Relaxed surfaces of Pb5ZrTi4O15 (P4)

Miller indices refer to the conventional cell with roughly a = 8.8 Å, c = 4.2 Å. A slab's termination, or an adsorbate's site, needn't be the most stable one. Unless it was free, the lattice is the bulk crystal's, which may come from another functional.

A (110) slab (60 O, 20 Pb, 16 Ti and 4 Zr atoms), relaxed in r2SCAN+rVV10:
100
Lattice="8.4843 0 0 0 12.3973 0 0 0 27.3973" pbc="T T F"
O 6.476 1.965 7.192
Pb 7.819 3.652 7.274
O 0.947 2.136 7.521
O 1.899 8.981 7.827
O 3.823 1.17 8.046
Pb 3.615 7.455 8.003
Pb 0.016 7.718 8.043
Ti 5.622 0.946 8.343
Ti 2.007 1.075 8.426
O 1.754 6.203 8.409
O 6.053 11.566 8.557
O 6.138 5.025 8.685
O 1.502 11.731 8.694
Pb 4.372 3.797 9.389
O 7.99 9.669 9.449
Ti 2.058 10.002 9.364
O 5.756 8.125 9.524
O 3.833 10.065 9.542
Ti 6.206 9.981 9.554
O 5.835 1.817 9.967
O 1.775 1.616 10.161
O 3.903 6.189 10.233
Zr 6.18 6.226 10.315
O 8.179 6.541 10.278
Zr 1.815 6.148 10.437
O 1.914 8.285 10.377
Pb 0.031 12.355 10.745
Pb 4.042 12.339 10.966
O 1.673 4.242 11.18
O 5.795 4.257 11.259
O 5.965 10.503 11.279
O 1.569 10.74 11.275
Pb 4.069 8.687 11.74
Ti 6.241 2.445 11.844
Pb 0.074 8.74 11.794
O 3.721 2.395 11.944
O 7.987 2.427 11.933
Ti 1.948 2.502 11.867
O 5.826 0.588 12.436
O 5.897 6.902 12.352
O 1.618 6.729 12.519
O 1.579 0.644 12.643
Pb 4.301 4.93 13.048
O 3.725 11.168 13.024
Pb 0.042 4.88 13.093
Ti 1.926 11.151 13.216
Ti 6.252 11.165 13.185
O 8.024 11.193 13.166
O 1.697 9.261 13.62
O 5.821 3.03 13.686
O 1.579 3.169 13.711
O 5.939 9.335 13.777
Ti 2.01 7.431 14.212
O 3.782 7.403 14.232
Ti 6.168 7.445 14.181
Pb 0.059 1.269 14.349
Pb 4.284 1.318 14.304
O 7.967 7.428 14.374
O 5.821 5.555 14.755
O 5.86 11.867 14.879
O 1.584 5.61 14.962
O 1.655 11.694 15.045
Ti 6.19 3.697 15.53
O 3.745 3.772 15.464
O 7.963 3.804 15.453
Ti 1.999 3.753 15.554
Pb 4.316 9.856 15.603
Pb 8.311 9.909 15.657
O 1.553 1.942 16.138
O 5.811 7.856 16.122
O 1.722 8.093 16.118
O 5.915 1.956 16.218
Pb 8.284 6.257 16.432
Pb 4.273 6.241 16.653
Zr 6.057 0.05 16.96
O 6.156 10.311 17.021
O 3.936 12.055 17.12
Zr 1.938 12.369 17.082
O 8.145 0.01 17.164
O 6.017 4.583 17.236
O 1.593 4.382 17.43
Ti 1.964 8.615 17.843
O 8.076 8.531 17.855
O 3.748 8.927 17.948
O 1.514 10.471 17.873
Pb 0.129 2.402 18.008
Ti 6.301 8.594 18.033
O 1.896 1.174 18.712
O 5.744 6.865 18.704
O 1.811 7.03 18.84
Ti 6.249 5.123 18.972
O 5.996 12.393 18.989
Ti 1.379 5.252 19.054
O 8.065 5.029 19.351
Pb 4.258 10.878 19.354
Pb 7.857 11.141 19.394
O 6.141 9.615 19.57
O 5.189 4.063 19.876
Pb 3.577 2.546 20.123
O 2.234 4.234 20.206

A (110) slab (60 O, 20 Pb, 16 Ti and 4 Zr atoms), relaxed in r2SCAN+rVV10 with the first 36 atoms held:
100
Lattice="8.4843 0 0 0 12.3973 0 0 0 27.2957" pbc="T T F"
Pb 4.217 0 11.744
Pb 8.46 0 11.744
Zr 1.878 6.199 11.744
O 3.856 6.199 11.744
Zr 6.12 6.199 11.744
O 8.098 6.199 11.744
O 1.543 10.544 12.349
O 5.785 10.544 12.349
O 1.554 4.244 12.39
O 5.796 4.244 12.39
Ti 1.922 2.447 12.996
O 3.682 2.434 13.012
Ti 6.164 2.447 12.996
O 7.925 2.434 13.012
Pb 4.226 8.728 13.004
Pb 8.468 8.728 13.004
O 1.543 0.606 13.597
O 5.785 0.606 13.597
O 1.554 6.845 13.699
O 5.796 6.845 13.699
Ti 1.922 11.146 14.191
O 3.682 11.129 14.178
Ti 6.164 11.146 14.191
O 7.925 11.129 14.178
Pb 4.226 4.938 14.273
Pb 8.468 4.938 14.273
O 1.546 3.099 14.843
O 5.788 3.099 14.843
O 1.546 9.298 14.843
O 5.788 9.298 14.843
Pb 4.226 1.261 15.413
Pb 8.468 1.261 15.413
Ti 1.922 7.45 15.495
O 3.682 7.467 15.508
Ti 6.164 7.45 15.495
O 7.925 7.467 15.508
O 7.287 5.211 7.4
O 1.801 0.386 7.559
O 6.058 0.399 7.562
O 3.855 4.983 7.693
Pb 0.12 11.379 8.002
Pb 4.401 11.367 8.023
Ti 2.162 4.732 8.16
Ti 5.843 4.774 8.166
O 1.773 3.092 8.638
O 1.473 9.418 8.695
O 5.818 9.383 8.724
O 5.911 3.061 8.809
Ti 2.009 1.145 9.14
Ti 6.244 1.197 9.129
O 3.795 1.116 9.347
O 8.05 1.211 9.349
Pb 4.254 7.808 9.314
Pb 8.396 7.836 9.279
O 1.735 5.7 9.572
O 5.804 5.746 9.722
O 1.518 11.813 9.98
O 5.803 11.813 9.983
O 3.692 9.929 10.438
Ti 1.898 9.983 10.437
Pb 8.415 3.391 10.532
O 7.958 9.895 10.496
Ti 6.165 10.006 10.461
Pb 4.212 3.408 10.637
O 1.57 1.885 11.149
O 1.518 8.126 11.054
O 5.74 8.162 11.109
O 5.802 1.846 11.193
O 1.616 5.611 15.976
O 5.815 5.6 16.054
O 1.651 11.805 16.053
O 5.842 11.762 16.055
Pb 4.047 9.71 16.581
O 7.962 3.612 16.737
O 3.677 3.724 16.794
Ti 6.139 3.863 16.758
Ti 1.843 3.955 16.789
Pb 8.355 9.628 16.773
O 5.728 8.13 17.258
O 1.69 8.215 17.29
O 5.744 1.968 17.446
O 1.628 2.007 17.611
Zr 1.787 12.331 17.935
Zr 6.075 12.316 17.929
O 8.066 0.301 18.094
O 3.81 0.241 18.185
O 5.862 4.365 18.492
O 1.469 4.476 18.486
Pb 4.41 6.229 18.512
Pb 3.973 2.622 18.788
O 7.885 8.527 18.809
Pb 8.324 2.822 18.864
O 3.891 8.828 18.94
O 1.561 10.601 18.899
O 5.991 10.634 18.947
Ti 6.069 8.739 19.014
Ti 2.11 8.813 19.035
Pb 8.381 6.436 19.528
O 5.846 7.232 19.974
O 1.652 7.561 20.206

A (100) slab (60 O, 20 Pb, 16 Ti and 4 Zr atoms), relaxed in r2SCAN+rVV10:
100
Lattice="8.7662 0 0 0 8.4843 0 0 0 32.5324" pbc="T T F"
O 1.015 2.91 7.278
O 2.431 5.634 7.533
Pb 4.416 4.628 7.62
O 1.834 0.237 8.146
O 5.782 6.723 8.449
Ti 1.896 2.04 8.482
O 6.413 2.571 8.511
Pb 8.228 4.009 8.575
Ti 1.994 6.943 8.634
O 3.57 2.763 8.948
Pb 7.241 8.413 8.986
O 0.564 6.567 9.712
O 3.36 6.882 9.799
O 0.836 2.589 9.932
Ti 5.367 2.42 9.967
O 5.303 0.602 10.149
O 5.067 4.662 10.087
Ti 5.217 6.465 10.148
O 6.879 6.943 10.95
O 6.862 2.707 11.124
Pb 2.741 4.269 11.175
Pb 2.94 0.218 11.307
Zr 0.02 6.595 11.736
O 8.745 0.362 11.761
Zr 8.734 2.35 11.842
O 4.283 2.677 11.899
O 0.01 4.622 11.922
O 4.481 7.008 12.056
O 1.865 6.941 12.68
Pb 6.195 0.032 12.765
O 1.799 2.649 12.799
Pb 6.15 4.229 12.783
O 3.498 4.779 13.576
O 3.536 0.569 13.683
Ti 3.54 2.357 13.689
O 7.858 2.659 13.74
Ti 3.548 6.554 13.667
O 7.832 6.898 13.661
Pb 0.857 4.254 14.536
Pb 0.865 8.471 14.545
O 5.26 2.701 14.557
O 5.237 6.895 14.624
O 7.009 0.55 15.436
Ti 7.016 2.309 15.435
O 2.605 2.719 15.371
Ti 7.003 6.552 15.4
O 2.605 6.938 15.353
O 7.026 4.791 15.459
Pb 4.388 0.016 16.24
O 0.007 6.932 16.238
O 8.76 2.69 16.295
Pb 4.378 4.258 16.293
O 1.741 0.549 17.073
Ti 1.763 2.31 17.132
O 1.757 4.792 17.097
Ti 1.751 6.551 17.097
O 6.162 2.696 17.179
O 6.161 6.961 17.161
O 3.529 2.653 17.909
Pb 7.909 0.012 17.996
Pb 7.901 4.229 17.987
O 3.506 6.944 17.975
O 5.23 4.811 18.849
Ti 5.226 6.599 18.843
O 0.908 6.901 18.793
Ti 5.218 2.312 18.865
O 0.934 2.656 18.871
O 5.269 0.537 18.957
O 6.967 6.891 19.733
Pb 2.616 8.471 19.749
Pb 2.571 4.274 19.767
O 6.901 2.698 19.852
O 4.286 2.766 20.476
O 8.756 0.38 20.61
O 4.484 6.919 20.634
Zr 0.033 6.592 20.69
Zr 8.746 2.353 20.797
O 0.021 4.604 20.771
Pb 5.826 4.46 21.225
Pb 6.026 0.027 21.357
O 1.905 6.949 21.409
O 1.888 2.701 21.583
O 3.699 0.42 22.446
Ti 3.55 2.223 22.385
O 3.463 4.844 22.383
Ti 3.399 6.662 22.565
O 7.93 6.832 22.601
O 5.406 2.64 22.734
O 8.202 2.325 22.821
Pb 1.525 4.171 23.546
O 5.196 7.005 23.584
Ti 6.772 2.701 23.899
O 2.353 6.813 24.021
Pb 0.538 8.251 23.958
O 2.984 2.481 24.083
Ti 6.87 6.282 24.05
O 6.932 4.479 24.386
Pb 4.35 0.386 24.912
O 6.335 1.392 24.999
O 7.751 7.152 25.254

A (210) slab (45 O, 15 Pb, 12 Ti and 3 Zr atoms), relaxed in r2SCAN+rVV10 with the first 25 atoms held:
75
Lattice="4.2422 0 0 0 19.6018 0 0 0 24.9512" pbc="T T F"
Ti 1.922 7.84 11.438
O 3.682 7.828 11.42
Ti 1.922 0.034 11.471
O 3.682 0.052 11.459
O 1.543 1.972 11.483
Ti 1.922 3.921 11.507
O 3.682 3.933 11.524
O 1.546 5.881 11.472
O 1.543 9.789 11.462
Ti 1.922 11.727 11.473
O 3.682 11.709 11.485
O 1.554 13.623 11.467
Zr 1.878 15.681 11.472
O 3.856 15.681 11.472
O 1.554 17.74 11.477
O 1.554 7.846 13.334
O 1.543 0.011 13.421
Pb 4.217 1.96 13.432
O 1.543 3.91 13.444
Pb 4.226 5.84 13.397
Pb 4.226 9.836 13.392
O 1.546 11.761 13.432
Pb 4.226 13.686 13.473
O 1.554 15.676 13.531
Pb 4.226 17.682 13.468
O 1.611 1.822 7.385
O 3.807 3.954 7.502
O 1.599 6.022 7.48
O 1.585 9.84 7.474
O 1.584 13.695 7.462
O 3.667 15.662 7.538
O 1.588 17.618 7.491
Zr 1.801 3.896 7.562
Ti 1.914 15.65 7.598
Ti 1.915 7.909 7.696
O 3.67 7.903 7.69
Ti 1.912 11.748 7.69
O 3.665 11.771 7.657
O 3.677 19.536 7.705
Ti 1.918 19.58 7.701
Pb 4.132 5.933 9.33
Pb 4.148 13.694 9.292
Pb 4.131 17.626 9.251
Pb 4.139 9.818 9.403
O 1.619 15.646 9.383
O 1.57 0.043 9.507
Pb 4.149 1.909 9.498
O 1.616 3.88 9.521
O 1.563 7.879 9.496
O 1.589 11.75 9.493
O 1.52 1.934 15.38
O 3.709 3.841 15.435
Ti 1.938 3.863 15.448
O 1.536 5.784 15.425
Zr 1.913 7.839 15.434
O 1.531 9.89 15.427
O 3.71 11.837 15.427
O 1.526 13.744 15.419
O 1.528 17.65 15.4
Ti 1.93 19.598 15.418
O 3.706 19.59 15.408
O 3.883 7.825 15.46
Ti 1.937 11.809 15.45
Ti 1.938 15.697 15.461
O 3.71 15.7 15.485
O 1.533 0.004 17.251
Pb 0.144 1.941 17.256
O 1.54 3.862 17.287
Pb 0.202 5.851 17.332
Pb 0.21 9.831 17.344
O 1.545 11.796 17.291
Pb 0.153 13.751 17.282
O 1.517 15.702 17.304
Pb 0.159 17.642 17.27
O 1.534 7.838 17.445

A (211) slab (60 O, 20 Pb, 16 Ti and 4 Zr atoms), relaxed in r2SCAN+rVV10 with the first 40 atoms held:
100
Lattice="9.7387 0 0 -3.6958 11.6263 0 0 0 26.7119" pbc="T T F"
O 7.022 0.55 11.887
O 0.372 2.82 11.876
O 3.522 5.134 11.886
O 6.674 7.445 11.891
O 0.015 9.728 11.895
Ti 8.39 1.888 12.142
Ti 1.767 4.213 12.116
Ti -1.675 8.825 12.14
Zr 1.529 11.144 12.111
Pb 1.79 0.815 12.235
Pb 5.01 3.183 12.239
Ti 4.949 6.5 12.166
Pb -1.587 5.46 12.259
Pb 1.547 7.746 12.291
Pb 4.767 10.114 12.295
O 9.315 0.575 13.326
O 7.642 2.933 13.345
O 2.685 2.956 13.258
O 5.903 5.224 13.332
O 1.002 5.271 13.298
O -0.705 7.549 13.315
O -2.46 9.862 13.327
O 4.18 7.524 13.374
O 2.503 9.83 13.403
O 4.363 0.687 13.454
O 1.863 0.61 14.774
O 5.174 3.058 14.766
O -1.476 5.328 14.755
O 1.674 7.643 14.765
O 4.827 9.953 14.77
Zr 3.377 2.026 14.99
Ti 6.542 4.397 15.021
Ti -0.081 6.722 14.995
Ti 3.101 9.008 15.046
Ti -3.522 11.333 15.019
Pb -0.058 3.323 15.114
Pb 3.162 5.691 15.118
Pb 6.303 7.968 15.139
Pb 6.614 0.996 15.174
Pb -0.301 10.255 15.17
O 2.878 1.715 8.035
O 2.121 10.132 8.02
O -2.129 10.803 8.043
O 5.613 2.943 8.688
O -1.28 5.081 8.696
O 1.663 7.156 8.706
O 4.899 9.591 8.734
Pb -0.136 10.073 9.036
Zr 3.038 8.762 9.062
Pb 6.835 0.307 9.216
Ti 4.001 2.04 9.249
Ti -3.361 10.623 9.238
Pb 0.769 2.55 9.281
Ti 0.156 6.197 9.345
Ti 7.014 3.996 9.382
Pb 3.45 5.321 9.523
Pb 6.555 7.441 9.531
O 4.57 0.427 10.118
O -0.101 0.582 10.072
O -0.707 7.349 10.334
O 2.869 2.899 10.428
O 1.142 5.077 10.396
O 6.043 5.144 10.362
O 4.273 7.302 10.373
O 7.8 2.835 10.457
O -2.44 9.606 10.474
O 2.595 9.827 10.623
O 0.852 5.383 15.998
O 4.108 7.708 16.027
O 4.4 0.627 16.122
O 9.115 0.762 16.145
O 7.457 3.105 16.093
O -2.571 10.077 16.096
O 5.828 5.437 16.207
O -0.825 7.755 16.17
O 2.425 9.99 16.315
O 2.516 3.011 16.441
O 3.204 5.682 17.49
O 6.69 0.911 17.597
O -0.078 3.171 17.63
O 6.435 7.892 17.568
O -0.251 10.143 17.594
Ti 7.938 2.365 17.736
Ti -2.049 9.389 17.755
Ti 4.688 6.922 17.906
Zr 1.391 4.693 17.989
Ti 1.211 11.54 17.954
Pb 1.459 8.215 18.219
Pb 7.67 5.684 18.298
Pb 1.853 1.439 18.41
Pb 4.557 3.619 18.394
Pb 4.233 10.338 18.381
O 3.783 8.149 18.826
O 4.046 1.098 18.907
O 7.214 3.396 18.893
O 0.414 6.05 18.926
O -2.77 10.316 18.943
O 5.469 5.772 19.047
O 2.079 10.379 19.064
O 2.39 3.468 19.233

A (210) slab (90 O, 30 Pb, 24 Ti and 6 Zr atoms), relaxed in r2SCAN+rVV10:
150
Lattice="8.4843 0 0 0 19.6018 0 0 0 26.9583" pbc="T T F"
O 1.465 15.68 7.475
O 1.594 0.076 7.728
Pb 0.185 1.956 7.747
Pb 0.129 5.974 7.744
O 1.566 7.79 7.746
Pb 0.146 9.807 7.73
O 1.593 11.767 7.728
Pb 0.111 13.678 7.704
Pb 0.116 17.621 7.695
O 1.605 3.865 7.753
O 7.577 7.833 8.966
O 7.716 11.505 9.289
O 5.966 13.618 9.332
O 7.982 15.741 9.251
O 7.786 0.203 9.398
O 7.804 3.824 9.426
Zr 1.97 15.68 9.388
O 5.916 17.78 9.37
Ti 2.058 0.03 9.462
O 5.714 1.979 9.545
Ti 2.029 3.922 9.474
Ti 2.087 7.823 9.474
Ti 2.082 11.738 9.454
O 3.913 15.687 9.532
O 5.811 5.781 9.574
O 1.487 5.86 9.602
O 3.859 7.732 9.619
O 1.58 9.777 9.582
O 5.691 9.761 9.593
O 1.46 13.645 9.574
Zr 5.988 15.698 9.625
O 1.486 17.735 9.552
O 3.826 0.005 9.702
Ti 6.022 0.037 9.734
O 1.582 1.967 9.668
O 3.803 3.929 9.735
Ti 5.907 7.894 9.658
O 3.852 11.779 9.654
Ti 5.971 11.778 9.714
Ti 6.039 3.908 9.766
Pb 8.439 1.938 11.405
Pb 4.1 1.966 11.356
Pb 4.187 5.814 11.408
O 1.422 7.806 11.366
Pb 8.442 9.887 11.397
O 1.486 3.908 11.534
Pb 8.442 5.807 11.452
O 6.035 7.788 11.464
Pb 4.152 9.884 11.547
O 1.444 11.782 11.458
O 5.904 11.834 11.543
Pb 8.451 13.718 11.517
O 1.447 15.723 11.52
Pb 8.455 17.686 11.476
O 1.483 19.584 11.511
O 5.91 3.867 11.603
O 5.92 15.697 11.588
Pb 4.162 17.71 11.613
O 5.898 19.577 11.569
Pb 4.144 13.717 11.699
O 3.845 7.861 13.312
O 3.648 11.844 13.287
O 3.654 15.698 13.346
O 3.68 19.542 13.335
Ti 1.945 3.87 13.387
O 3.703 3.86 13.406
Zr 1.854 7.845 13.4
O 1.566 9.908 13.388
Ti 1.869 11.806 13.377
O 1.545 13.764 13.37
Ti 1.882 15.678 13.394
O 1.512 17.647 13.448
Ti 1.916 19.589 13.386
O 1.534 1.924 13.469
O 1.536 5.766 13.497
O 5.778 9.916 13.462
O 5.776 13.757 13.489
O 5.754 17.637 13.51
Ti 6.125 0.003 13.564
O 5.788 1.917 13.588
Ti 6.111 3.876 13.581
O 5.808 5.773 13.57
Zr 6.096 7.837 13.558
O 8.087 7.82 13.646
Ti 6.187 11.812 13.571
O 7.946 11.821 13.553
Ti 6.158 15.694 13.572
O 7.922 15.741 13.623
O 7.896 19.586 13.612
O 7.89 3.837 13.671
Pb 8.386 1.964 15.259
Pb 8.404 17.574 15.345
Pb 4.209 1.964 15.442
O 1.662 3.848 15.416
Pb 8.394 5.798 15.412
O 1.668 11.814 15.355
O 5.728 11.773 15.425
O 1.656 15.706 15.389
O 5.725 15.7 15.448
O 1.678 19.586 15.371
O 5.69 19.56 15.439
O 5.686 3.899 15.501
O 1.793 7.893 15.495
Pb 4.2 9.874 15.506
Pb 8.429 9.867 15.55
Pb 4.213 17.597 15.482
Pb 4.2 5.794 15.561
O 5.664 7.876 15.593
Pb 4.197 13.744 15.553
Pb 8.342 13.715 15.602
Ti 1.729 3.903 17.244
Ti 1.796 11.774 17.193
O 8.045 11.753 17.223
Ti 1.78 15.644 17.224
O 8.094 3.902 17.304
Ti 1.665 7.787 17.3
O 8.101 7.95 17.339
O 5.825 13.714 17.29
O 8.068 15.676 17.256
Zr 1.746 19.585 17.334
O 5.702 2.036 17.384
O 1.448 5.921 17.366
O 5.822 5.904 17.376
O 5.73 9.821 17.356
O 1.569 9.9 17.384
O 1.472 13.702 17.413
O 5.728 17.548 17.407
O 8.155 19.596 17.426
Ti 6.324 3.943 17.505
Ti 6.329 7.859 17.484
Ti 6.271 11.76 17.484
O 3.561 11.857 17.532
Ti 6.3 15.652 17.496
Zr 6.212 0.001 17.57
O 1.724 2.063 17.626
O 3.544 15.478 17.561
O 1.674 17.503 17.588
O 3.474 4.176 17.669
O 3.74 19.542 17.707
O 3.335 7.848 17.992
O 5.835 3.915 19.23
Pb 4.388 5.874 19.228
O 5.808 7.891 19.212
Pb 4.372 9.707 19.215
O 5.847 11.816 19.206
Pb 4.427 13.725 19.211
O 5.836 15.606 19.23
Pb 4.353 2.004 19.254
Pb 4.358 17.662 19.263
O 5.707 0.002 19.483
